Relaxed structures: P63/mmc Sr(10-10) on P21/m Ir4Si5(10-1)

3 cells of Sr(10-10) on 2 of Ir4Si5(10-1), with [0001] along [010]; the film is strained by +1.7% and −0.9% in the plane and +0.2% along its normal. The learned potential PET-MAD placed the film on the substrate, for up to three pairs of terminations. DFT then relaxed up to 6 Å on each side of the interface, with the rest of the substrate held and the rest of the film rigid, and the same atoms of each slab alone.

The interface (Ir48Si60Sr24), relaxed in r2SCAN+rVV10:
132
Lattice="7.2229 0 0 0 12.7157 0 0 0 43.2" pbc="T T F"
Si 0.9 3.383 6.744
Si 4.511 3.383 6.744
Ir 2.706 5.223 6.833
Ir 6.318 5.223 6.833
Si 2.706 7.71 7.118
Si 6.317 7.71 7.118
Si 0.902 6.149 7.896
Si 4.514 6.149 7.896
Ir 2.704 2.614 7.983
Ir 6.315 2.614 7.983
Ir 2.706 12.498 8.325
Ir 6.317 12.498 8.325
Si 0.899 10.785 8.36
Si 4.511 10.785 8.36
Ir 0.897 8.433 8.581
Ir 4.509 8.433 8.581
Si 0.9 1.179 9.051
Si 4.512 1.179 9.051
Si 2.708 4.659 9.262
Si 6.319 4.659 9.262
Ir 0.902 6.031 10.221
Ir 4.513 6.031 10.221
Si 2.706 7.773 10.198
Si 6.318 7.773 10.198
Ir 2.706 10.214 10.245
Ir 6.318 10.214 10.245
Ir 0.9 3.23 10.317
Ir 4.511 3.23 10.317
Si 2.705 12.581 10.593
Si 6.317 12.581 10.593
Ir 0.898 0.773 11.683
Ir 4.51 0.773 11.683
Si 0.9 11.039 11.656
Si 4.512 11.039 11.656
Si 2.707 2.756 11.845
Si 6.319 2.756 11.845
Si 0.903 4.769 12.238
Si 4.514 4.769 12.238
Ir 2.709 6.8 12.398
Ir 6.32 6.8 12.398
Si 2.709 9.253 12.45
Si 6.32 9.253 12.45
Si 0.903 7.708 13.485
Si 4.514 7.708 13.485
Ir 2.709 4.29 13.733
Ir 6.32 4.29 13.733
Ir 2.709 1.456 13.918
Ir 6.32 1.456 13.918
Ir 0.903 10.071 13.922
Ir 4.514 10.071 13.922
Si 0.903 12.488 13.913
Si 4.514 12.488 13.913
Si 0.903 2.87 14.832
Si 4.514 2.87 14.832
Si 2.709 6.386 14.897
Si 6.32 6.386 14.897
Ir 0.903 7.801 15.811
Ir 4.514 7.801 15.811
Si 2.709 9.484 15.816
Si 6.32 9.484 15.816
Ir 2.709 11.901 15.807
Ir 6.32 11.901 15.807
Ir 0.903 4.966 15.996
Ir 4.514 4.966 15.996
Si 2.709 1.548 16.244
Si 6.32 1.548 16.244
Si 0.903 0.003 17.28
Si 4.514 0.003 17.28
Ir 0.903 2.457 17.332
Ir 4.514 2.457 17.332
Si 2.709 4.487 17.491
Si 6.32 4.487 17.491
Si 0.925 6.492 17.901
Si 4.493 6.492 17.901
Si 2.708 10.893 18.025
Ir 2.708 8.454 18.085
Ir 6.32 8.507 18.057
Si 6.32 10.946 18.063
Si 0.909 9.396 19.155
Si 4.507 9.396 19.156
Ir 6.321 6.022 19.393
Si 0.919 1.482 19.5
Si 4.499 1.483 19.501
Ir 2.709 3.204 19.491
Ir 6.321 3.242 19.547
Ir 0.953 11.745 19.46
Ir 4.464 11.745 19.46
Ir 2.708 6.045 19.606
Si 0.888 4.617 20.436
Si 4.531 4.617 20.435
Si 6.319 8.105 20.554
Si 2.707 8.188 20.728
Ir 2.708 0.693 21.143
Ir 6.321 0.836 21.086
Si 6.319 11.22 21.143
Ir 0.806 9.566 21.5
Ir 4.609 9.566 21.5
Si 2.708 11.082 21.578
Si 2.709 2.896 21.77
Si 6.322 3.13 21.881
Ir 0.615 6.681 21.889
Ir 4.801 6.678 21.887
Si 2.708 5.925 22.306
Si 0.867 1.357 22.671
Si 4.553 1.356 22.67
Ir 1.083 4.031 22.888
Ir 4.338 4.028 22.887
Si 6.321 5.406 23.278
Sr 6.315 8.291 24.036
Sr 2.703 8.906 23.995
Sr 6.323 11.868 24.069
Sr 6.323 2.759 24.972
Sr 2.711 1.09 25.07
Sr 2.726 5.229 25.364
Sr 6.338 5.455 27.778
Sr 6.338 9.626 27.858
Sr 6.337 1.016 28.203
Sr 2.727 3.215 29.045
Sr 2.727 7.453 29.045
Sr 2.727 11.692 29.045
Sr 6.338 3.215 31.517
Sr 6.338 7.453 31.517
Sr 6.338 11.692 31.517
Sr 2.733 1.097 32.763
Sr 2.733 5.336 32.763
Sr 2.733 9.575 32.763
Sr 6.341 1.09 35.213
Sr 6.341 5.329 35.213
Sr 6.341 9.567 35.213
Sr 2.729 3.21 36.397
Sr 2.729 7.448 36.397
Sr 2.729 11.687 36.397

The strained slab of P63/mmc Sr(10-10) alone (Sr24), relaxed in r2SCAN+rVV10:
24
Lattice="7.2229 0 0 0 12.7157 0 0 0 25.6" pbc="T T F"
Sr 6.331 3.2 6.694
Sr 6.332 7.438 6.697
Sr 6.329 11.678 6.7
Sr 2.719 1.085 7.866
Sr 2.721 5.322 7.867
Sr 2.72 9.561 7.87
Sr 6.33 1.086 10.309
Sr 6.335 5.324 10.307
Sr 6.332 9.563 10.312
Sr 2.719 3.208 11.554
Sr 2.719 7.446 11.554
Sr 2.719 11.685 11.554
Sr 6.33 3.208 14.027
Sr 6.33 7.446 14.027
Sr 6.33 11.685 14.027
Sr 2.725 1.09 15.273
Sr 2.725 5.329 15.273
Sr 2.725 9.567 15.273
Sr 6.333 1.083 17.722
Sr 6.333 5.322 17.722
Sr 6.333 9.56 17.722
Sr 2.721 3.203 18.906
Sr 2.721 7.441 18.906
Sr 2.721 11.68 18.906

The interface (Ir48Si60Sr24), relaxed in r2SCAN+rVV10:
132
Lattice="7.2229 0 0 0 12.7157 0 0 0 43.2" pbc="T T F"
Si 2.705 3.063 6.726
Si 6.317 3.063 6.726
Ir 0.9 4.436 7.362
Ir 4.511 4.436 7.362
Si 2.71 6.156 7.357
Si 6.321 6.156 7.357
Ir 0.899 1.591 7.489
Ir 4.51 1.591 7.489
Ir 2.707 8.57 7.606
Ir 6.318 8.57 7.606
Si 2.704 10.942 7.647
Si 6.316 10.942 7.647
Si 0.901 9.412 8.835
Si 4.513 9.412 8.835
Ir 0.898 11.854 8.807
Ir 4.51 11.854 8.807
Si 2.706 0.957 8.932
Si 6.317 0.957 8.932
Si 0.903 3.072 9.331
Si 4.515 3.072 9.331
Ir 2.707 5.059 9.548
Ir 6.318 5.059 9.548
Si 2.709 7.553 9.682
Si 6.32 7.553 9.682
Si 0.902 5.992 10.623
Si 4.514 5.992 10.623
Ir 2.707 2.541 10.81
Ir 6.319 2.541 10.81
Si 0.905 10.777 11.011
Si 4.516 10.777 11.011
Ir 2.707 12.444 11.041
Ir 6.319 12.444 11.041
Ir 0.901 8.365 11.127
Ir 4.513 8.365 11.127
Si 0.903 1.141 11.959
Si 4.514 1.141 11.959
Si 2.709 4.656 12.025
Si 6.32 4.656 12.025
Ir 0.903 6.071 12.939
Ir 4.514 6.071 12.939
Si 2.709 7.755 12.943
Si 6.32 7.755 12.943
Ir 2.709 10.171 12.935
Ir 6.32 10.171 12.935
Ir 0.903 3.236 13.124
Ir 4.514 3.236 13.124
Si 2.709 12.534 13.372
Si 6.32 12.534 13.372
Si 0.903 10.989 14.407
Si 4.514 10.989 14.407
Ir 0.903 0.727 14.459
Ir 4.514 0.727 14.459
Si 2.709 2.757 14.619
Si 6.32 2.757 14.619
Si 0.903 4.769 14.999
Si 4.514 4.769 14.999
Ir 2.709 6.8 15.159
Ir 6.32 6.8 15.159
Si 2.709 9.253 15.211
Si 6.32 9.253 15.211
Si 0.903 7.708 16.246
Si 4.514 7.708 16.246
Ir 2.709 4.29 16.494
Ir 6.32 4.29 16.494
Ir 2.709 1.456 16.679
Ir 6.32 1.456 16.679
Ir 0.903 10.071 16.683
Ir 4.514 10.071 16.683
Si 0.903 12.488 16.675
Si 4.514 12.488 16.675
Si 4.508 2.899 17.545
Si 0.908 2.877 17.591
Si 2.705 6.396 17.67
Si 6.327 6.364 17.662
Si 2.693 9.387 18.542
Ir 2.731 11.843 18.463
Ir 0.867 7.78 18.591
Ir 4.562 7.839 18.565
Ir 6.31 11.884 18.556
Si 6.348 9.493 18.695
Ir 0.939 4.973 18.846
Ir 4.484 4.973 18.811
Si 2.722 1.517 18.976
Si 6.301 1.536 19.007
Si 0.938 12.658 19.938
Si 4.491 12.681 19.966
Ir 0.914 2.413 20.059
Ir 4.489 2.468 20.125
Si 6.336 4.359 20.206
Si 2.696 4.394 20.32
Si 4.536 6.689 20.576
Si 2.719 10.742 20.642
Si 0.88 6.54 20.777
Ir 2.687 8.38 20.819
Ir 6.36 8.501 20.914
Si 6.327 10.991 20.98
Si 0.958 9.397 22.016
Si 4.492 9.386 21.971
Ir 6.04 5.815 22.114
Ir 2.947 5.929 22.132
Ir 1.197 11.72 22.111
Ir 4.239 11.756 22.105
Si 0.925 1.325 22.246
Si 4.491 1.502 22.282
Ir 6.477 3.021 22.269
Ir 2.406 3.166 22.456
Si 4.476 4.101 22.86
Si 0.893 5.029 22.922
Sr 6.454 7.774 24.175
Sr 6.329 12.185 24.194
Sr 2.753 9.906 24.616
Sr 2.801 1.107 24.845
Sr 6.752 3.463 25.133
Sr 2.933 5.55 25.267
Sr 6.334 9.854 27.817
Sr 6.369 5.731 28.127
Sr 6.33 1.25 28.153
Sr 2.731 3.48 29.071
Sr 2.731 7.718 29.071
Sr 2.731 11.957 29.071
Sr 6.342 3.48 31.543
Sr 6.342 7.718 31.543
Sr 6.342 11.957 31.543
Sr 2.737 1.363 32.789
Sr 2.737 5.601 32.789
Sr 2.737 9.84 32.789
Sr 6.345 1.355 35.239
Sr 6.345 5.594 35.239
Sr 6.345 9.832 35.239
Sr 2.733 3.475 36.422
Sr 2.733 7.713 36.422
Sr 2.733 11.952 36.422
